Relaxed structures: Pm-3m PrCd(100) on Cc Ga2S3(010)

9 cells of PrCd(100) on 2 of Ga2S3(010), with [010] along [100]; the film is strained by +4.3% and −3.9% in the plane and −0.4% along its normal. The learned potential PET-MAD placed the film on the substrate, for up to three pairs of terminations. DFT then relaxed up to 6 Å on each side of the interface, with the rest of the substrate held and the rest of the film rigid, and the same atoms of each slab alone.

The interface (27 Cd, 48 Ga, 27 Pr and 72 S atoms), relaxed in r2SCAN+rVV10:
174
Lattice="-5.7361 9.5144 0 -8.3181 -9.5144 0 0 0 44.8" pbc="T T F"
S -7.426 -4.072 6.634
S -6.135 5.443 6.634
Ga -6.379 -2.87 8.096
Ga -5.088 6.644 8.096
S -9.849 -6.145 8.583
S -11.32 -2.636 8.564
S -4.293 -2.636 8.564
S -8.558 3.369 8.583
Ga -7.875 -5.024 8.666
Ga -6.584 4.49 8.666
Ga -4.382 -4.657 9.573
S -8.19 -2.863 9.609
Ga -3.091 4.858 9.573
S -6.899 6.651 9.609
S -6.165 -5.989 9.726
S -10.065 0.266 9.726
S -3.038 0.266 9.726
S -4.874 3.525 9.726
Ga -8.579 1.755 10.193
Ga -1.552 1.755 10.193
S -8.347 -7.591 11.717
S -7.056 1.923 11.717
S -10.557 -4.46 11.777
Ga -8.599 -3.202 11.812
S -12.541 -1.36 11.797
S -5.514 -1.36 11.797
S -9.266 5.054 11.777
Ga -7.308 6.312 11.812
Ga -10.615 -0.057 11.866
Ga -3.587 -0.057 11.866
Ga -7.074 -0.002 12.831
Ga -0.046 -0.002 12.831
S -7.059 -4.531 12.902
S -10.812 1.899 12.911
S -3.785 1.899 12.911
S -5.768 4.983 12.902
Ga -5.108 -3.28 13.005
S -8.98 -1.292 13.018
S -1.953 -1.292 13.018
Ga -3.817 6.234 13.005
S -9.586 -6.066 14.985
S -11.436 -2.803 15.03
S -4.409 -2.803 15.03
S -13.452 0.248 15.042
S -6.425 0.248 15.042
Ga -11.514 1.505 14.955
Ga -4.487 1.505 14.955
S -8.295 3.448 14.985
Ga -7.672 -4.757 15.145
Ga -6.381 4.758 15.145
Ga -4.159 -4.757 16.013
Ga -2.868 4.758 16.013
S -7.923 -2.803 16.128
S -9.938 0.248 16.116
S -2.911 0.248 16.116
S -6.632 6.711 16.128
S -6.072 -6.066 16.172
Ga -8.001 1.505 16.203
Ga -0.974 1.505 16.203
S -4.781 3.448 16.172
S -8.568 -7.56 18.231
S -10.584 -4.509 18.243
Ga -8.646 -3.252 18.156
S -12.454 -1.309 18.187
S -5.426 -1.309 18.187
S -7.277 1.954 18.231
S -9.293 5.005 18.243
Ga -7.355 6.263 18.156
Ga -10.54 0 18.346
Ga -3.513 0.001 18.346
Ga -7.027 0 19.214
Ga 0 0.001 19.214
S -7.07 -4.509 19.317
S -10.791 1.954 19.329
S -3.764 1.954 19.329
S -5.779 5.005 19.317
Ga -5.133 -3.252 19.404
S -8.94 -1.309 19.374
S -1.913 -1.309 19.374
Ga -3.842 6.263 19.404
S -9.551 -6.121 21.349
Ga -11.517 1.431 21.335
Ga -4.415 1.37 21.326
S -8.319 3.482 21.273
S -11.376 -2.873 21.429
S -6.386 0.155 21.426
S -13.512 0.292 21.411
S -4.39 -2.901 21.499
Ga -6.419 4.763 21.549
Ga -7.688 -4.741 21.611
S -9.811 0.233 22.405
Ga -7.934 1.551 22.432
Ga -2.849 4.651 22.358
S -4.814 3.346 22.45
Ga -9.954 4.614 22.488
S -6.121 -6.178 22.57
S -2.886 0.335 22.613
Ga -0.97 1.571 22.744
S -6.225 6.473 22.944
S -7.894 -3.077 23.047
Ga -2.477 -2.531 23.98
S -12.692 -0.706 24.034
Ga -4.224 -0.797 24.444
Ga -10.628 -0.02 24.544
S -7.16 1.671 24.508
S -10.896 -4.699 24.587
S -9.268 4.906 24.654
S -8.737 -7.379 24.882
Ga -5.568 3.505 25.034
Ga -8.585 -3.978 25.05
Pr -4.567 6.507 25.57
S -10.751 1.99 25.678
Ga -8.514 3.007 25.899
S -10.095 -1.632 26.045
Ga -13.403 0.37 25.972
S -4.186 1.869 26.32
S -1.72 -1.661 26.405
Pr -10.35 -6.137 27.071
S -5.419 -3.311 27.336
S -7.123 0.049 27.468
Pr -4.423 -0.627 27.667
Pr -8.455 5.578 27.687
Pr -8.061 -2.603 27.85
Pr -6.317 -5.957 27.896
Pr -9.799 0.603 27.949
Pr -6.273 2.694 28.15
Ga -3.815 5.59 28.5
Pr -5.497 8.436 28.554
S -8.555 -7.635 28.704
Cd -9.327 3.236 29.93
Cd -8.858 -4.978 29.956
Cd -6.075 5.388 30.034
Cd -5.304 -3.09 30.089
Cd -10.699 -2.022 30.069
Cd -7.132 -0.109 30.123
Cd -3.928 1.871 30.126
Cd -2.342 -1.374 30.21
Cd -12.165 1.082 30.213
Pr -1.098 1.534 31.488
Pr -3.252 4.678 31.736
Pr -6.115 -5.739 32.031
Pr -8.036 -2.662 31.965
Pr -4.659 -0.514 32.038
Pr -9.826 0.51 31.951
Pr -6.631 2.63 31.988
Pr -8.504 5.682 31.985
Pr -5.105 7.909 32.046
Cd -8.807 -5.306 33.84
Cd -5.397 -3.192 33.84
Cd -10.719 -2.135 33.84
Cd -1.987 -1.078 33.84
Cd -7.309 -0.02 33.84
Cd -12.631 1.037 33.84
Cd -3.899 2.094 33.84
Cd -9.221 3.151 33.84
Cd -5.811 5.265 33.84
Pr -6.149 -5.846 35.845
Pr -8.06 -2.675 35.845
Pr -4.65 -0.56 35.845
Pr -9.973 0.497 35.845
Pr -1.24 1.554 35.845
Pr -6.562 2.611 35.845
Pr -3.152 4.725 35.845
Pr -8.475 5.783 35.845
Pr -5.064 7.897 35.845
Cd -8.806 -5.317 37.709
Cd -5.396 -3.202 37.709
Cd -10.718 -2.145 37.709
Cd -1.986 -1.088 37.709
Cd -7.308 -0.031 37.709
Cd -12.63 1.026 37.709
Cd -3.898 2.083 37.709
Cd -9.22 3.14 37.709
Cd -5.81 5.255 37.709

The strained slab of Pm-3m PrCd(100) alone (27 Cd and 27 Pr atoms), relaxed in r2SCAN+rVV10:
54
Lattice="-5.7361 9.5144 0 -8.3181 -9.5144 0 0 0 23.04" pbc="T T F"
Pr -6.129 -5.567 6.932
Pr -8.04 -2.392 6.933
Pr -4.621 -0.274 6.937
Pr -9.951 0.778 6.931
Pr -1.217 1.835 6.93
Pr -6.533 2.899 6.935
Pr -3.129 5.01 6.928
Pr -8.448 6.069 6.934
Pr -5.041 8.181 6.925
Cd -8.789 -5.036 8.686
Cd -5.377 -2.923 8.682
Cd -10.703 -1.862 8.687
Cd -1.959 -0.806 8.694
Cd -7.289 0.254 8.683
Cd -12.612 1.303 8.689
Cd -3.873 2.371 8.691
Cd -9.2 3.422 8.682
Cd -5.786 5.544 8.69
Pr -6.125 -5.564 10.612
Pr -8.038 -2.392 10.612
Pr -4.627 -0.277 10.611
Pr -9.948 0.78 10.613
Pr -1.215 1.838 10.616
Pr -6.538 2.896 10.612
Pr -3.127 5.01 10.617
Pr -8.452 6.065 10.613
Pr -5.039 8.181 10.619
Cd -8.786 -5.033 12.507
Cd -5.376 -2.919 12.507
Cd -10.698 -1.862 12.507
Cd -1.966 -0.804 12.507
Cd -7.288 0.253 12.507
Cd -12.61 1.31 12.507
Cd -3.878 2.367 12.507
Cd -9.2 3.424 12.507
Cd -5.79 5.538 12.507
Pr -6.128 -5.573 14.512
Pr -8.04 -2.401 14.512
Pr -4.63 -0.287 14.512
Pr -9.952 0.77 14.512
Pr -1.22 1.827 14.512
Pr -6.542 2.884 14.512
Pr -3.132 4.999 14.512
Pr -8.454 6.056 14.512
Pr -5.044 8.17 14.512
Cd -8.785 -5.044 16.375
Cd -5.375 -2.929 16.375
Cd -10.697 -1.872 16.375
Cd -1.965 -0.815 16.375
Cd -7.287 0.242 16.375
Cd -12.61 1.299 16.375
Cd -3.877 2.356 16.375
Cd -9.199 3.414 16.375
Cd -5.789 5.528 16.375

The interface (27 Cd, 48 Ga, 27 Pr and 72 S atoms), relaxed in r2SCAN+rVV10:
174
Lattice="-5.7361 9.5144 0 -8.3181 -9.5144 0 0 0 44.8" pbc="T T F"
S -7.426 -4.072 6.755
S -6.135 5.443 6.755
Ga -6.379 -2.87 8.217
Ga -5.088 6.644 8.217
S -9.849 -6.145 8.704
S -11.32 -2.636 8.685
S -4.293 -2.636 8.685
S -8.558 3.369 8.704
Ga -7.875 -5.024 8.788
Ga -6.584 4.49 8.788
Ga -4.382 -4.657 9.694
S -8.19 -2.863 9.73
Ga -3.091 4.858 9.694
S -6.899 6.651 9.73
S -6.165 -5.989 9.847
S -10.065 0.266 9.847
S -3.038 0.266 9.847
S -4.874 3.525 9.847
Ga -8.579 1.755 10.314
Ga -1.552 1.755 10.314
S -8.347 -7.591 11.838
S -7.056 1.923 11.838
S -10.557 -4.46 11.899
Ga -8.599 -3.202 11.933
S -12.541 -1.36 11.918
S -5.514 -1.36 11.918
S -9.266 5.054 11.899
Ga -7.308 6.312 11.933
Ga -10.615 -0.057 11.987
Ga -3.587 -0.057 11.987
S -7.059 -4.531 13.023
Ga -7.074 -0.002 12.953
Ga -0.046 -0.002 12.953
S -10.812 1.899 13.033
S -3.785 1.899 13.033
S -5.768 4.983 13.023
Ga -5.108 -3.28 13.127
S -8.98 -1.292 13.14
S -1.953 -1.292 13.14
Ga -3.817 6.234 13.127
S -9.586 -6.066 15.107
Ga -11.514 1.505 15.076
Ga -4.487 1.505 15.076
S -8.295 3.448 15.107
S -11.436 -2.803 15.151
S -4.409 -2.803 15.151
S -13.452 0.248 15.163
S -6.425 0.248 15.163
Ga -7.672 -4.757 15.266
Ga -6.381 4.758 15.266
Ga -4.159 -4.757 16.134
Ga -2.868 4.758 16.134
S -7.923 -2.803 16.25
S -9.938 0.248 16.237
S -2.911 0.248 16.237
S -6.632 6.711 16.25
S -6.072 -6.066 16.294
Ga -8.001 1.505 16.324
Ga -0.974 1.505 16.324
S -4.781 3.448 16.294
Ga -8.646 -3.252 18.278
S -12.454 -1.309 18.308
S -5.426 -1.309 18.308
Ga -7.355 6.263 18.278
S -8.568 -7.56 18.352
S -10.584 -4.509 18.365
S -7.277 1.954 18.352
S -9.293 5.005 18.365
Ga -10.54 0 18.468
Ga -3.513 0.001 18.468
Ga -7.027 0 19.335
Ga 0 0.001 19.335
S -7.07 -4.509 19.438
S -5.779 5.005 19.438
Ga -5.133 -3.252 19.526
S -8.94 -1.309 19.495
S -1.913 -1.309 19.495
S -10.791 1.954 19.451
S -3.764 1.954 19.451
Ga -3.842 6.263 19.526
S -8.364 3.521 21.378
Ga -11.561 1.486 21.453
Ga -4.491 1.517 21.473
S -9.595 -6.109 21.611
S -11.403 -2.851 21.567
S -4.4 -2.833 21.555
S -13.495 0.254 21.619
S -6.438 0.267 21.558
Ga -7.704 -4.788 21.656
Ga -6.423 4.741 21.656
Ga -4.234 -4.803 22.581
S -9.967 0.232 22.553
Ga -8.068 1.575 22.584
S -6.138 -6.111 22.681
S -7.604 -2.822 22.691
S -2.932 0.256 22.669
S -4.808 3.448 22.678
Ga -2.886 4.733 22.655
S -6.347 6.668 22.781
Ga -0.974 1.509 22.911
Ga -7.949 6.55 24.208
Ga -9.058 -2.924 24.267
S -7.346 2.248 24.528
S -9.501 5.161 24.743
S -10.519 -4.437 24.807
Ga -10.702 0.156 24.771
Ga -3.72 0.183 24.852
S -8.591 -7.72 25.06
S -12.32 -1.409 25.158
S -5.543 -1.125 25.187
S -10.698 2.194 25.563
S -8.953 -1.148 25.704
Ga -7.151 0.396 25.67
S -3.936 2.211 25.651
S -2.133 -1.322 25.793
Ga -5.785 9.242 25.901
Cd -11.438 -1.868 27.631
Cd -5.03 -1.737 27.67
Ga -11.268 1.831 27.661
S -7.412 1.294 27.813
Ga -3.51 1.928 27.809
Cd -8.87 -6.959 27.929
Cd -5.978 -5.069 28.213
Cd -8.365 5.835 28.154
S -5.696 8.805 28.246
Cd -10.886 -4.63 28.334
Cd -5.856 3.451 28.403
Cd -7.782 -2.655 28.622
Cd -9.53 0.001 28.799
Pr -2.313 -0.475 29.72
Pr -8.844 3.16 29.803
Pr -5.475 6.235 29.806
Pr -12.427 0.854 30.11
Pr -6.486 0.14 30.182
Pr -8.269 -5.27 30.541
Pr -4.936 -3.087 30.46
Pr -3.399 2.686 30.527
Pr -10.283 -2.349 30.607
Cd -9.434 0.699 32.01
Cd -6.316 2.956 32.007
Cd -5.566 -5.942 32.106
Cd -7.912 5.907 32.087
Cd -9.138 -8.004 32.223
Cd -7.557 -2.393 32.28
Cd -13.058 -1.445 32.319
Cd -4.15 -0.363 32.355
Cd -11.097 -4.607 32.525
Pr -8.379 -5.167 34.114
Pr -4.969 -3.052 34.114
Pr -10.291 -1.995 34.114
Pr -1.559 -0.938 34.114
Pr -6.881 0.119 34.114
Pr -12.203 1.176 34.114
Pr -3.471 2.233 34.114
Pr -8.793 3.291 34.114
Pr -5.383 5.405 34.114
Cd -9.127 -7.812 36.155
Cd -5.717 -5.697 36.155
Cd -11.039 -4.64 36.155
Cd -7.629 -2.526 36.155
Cd -12.951 -1.469 36.155
Cd -4.219 -0.412 36.155
Cd -9.541 0.645 36.155
Cd -6.131 2.76 36.155
Cd -8.043 5.931 36.155
Pr -8.378 -5.174 37.954
Pr -4.968 -3.059 37.954
Pr -10.29 -2.002 37.954
Pr -1.558 -0.945 37.954
Pr -6.88 0.112 37.954
Pr -12.202 1.169 37.954
Pr -3.47 2.226 37.954
Pr -8.792 3.283 37.954
Pr -5.382 5.398 37.954

The strained slab of Pm-3m PrCd(100) alone (27 Cd and 27 Pr atoms), relaxed in r2SCAN+rVV10:
54
Lattice="-5.7361 9.5144 0 -8.3181 -9.5144 0 0 0 23.04" pbc="T T F"
Cd -9.149 -7.739 6.804
Cd -5.739 -5.625 6.804
Cd -11.061 -4.568 6.804
Cd -7.651 -2.454 6.804
Cd -12.973 -1.397 6.804
Cd -4.241 -0.339 6.804
Cd -9.563 0.718 6.804
Cd -6.153 2.832 6.804
Cd -8.065 6.004 6.804
Pr -8.4 -5.096 8.682
Pr -4.99 -2.982 8.682
Pr -10.312 -1.925 8.682
Pr -1.58 -0.868 8.682
Pr -6.902 0.189 8.682
Pr -12.224 1.246 8.682
Pr -3.492 2.304 8.682
Pr -8.814 3.361 8.682
Pr -5.404 5.475 8.682
Cd -9.149 -7.738 10.637
Cd -5.739 -5.624 10.637
Cd -11.061 -4.567 10.637
Cd -7.651 -2.453 10.637
Cd -12.973 -1.395 10.637
Cd -4.241 -0.338 10.637
Cd -9.563 0.719 10.637
Cd -6.153 2.833 10.637
Cd -8.065 6.005 10.637
Pr -8.4 -5.095 12.52
Pr -4.99 -2.981 12.52
Pr -10.312 -1.924 12.52
Pr -1.58 -0.867 12.52
Pr -6.902 0.19 12.52
Pr -12.224 1.248 12.52
Pr -3.492 2.305 12.52
Pr -8.814 3.362 12.52
Pr -5.404 5.476 12.52
Cd -9.148 -7.74 14.562
Cd -5.738 -5.626 14.562
Cd -11.06 -4.569 14.562
Cd -7.65 -2.455 14.562
Cd -12.972 -1.397 14.562
Cd -4.24 -0.34 14.562
Cd -9.562 0.717 14.562
Cd -6.152 2.831 14.562
Cd -8.064 6.003 14.562
Pr -8.399 -5.102 16.361
Pr -4.989 -2.988 16.361
Pr -10.311 -1.931 16.361
Pr -1.579 -0.874 16.361
Pr -6.901 0.183 16.361
Pr -12.223 1.241 16.361
Pr -3.491 2.298 16.361
Pr -8.813 3.355 16.361
Pr -5.403 5.469 16.361
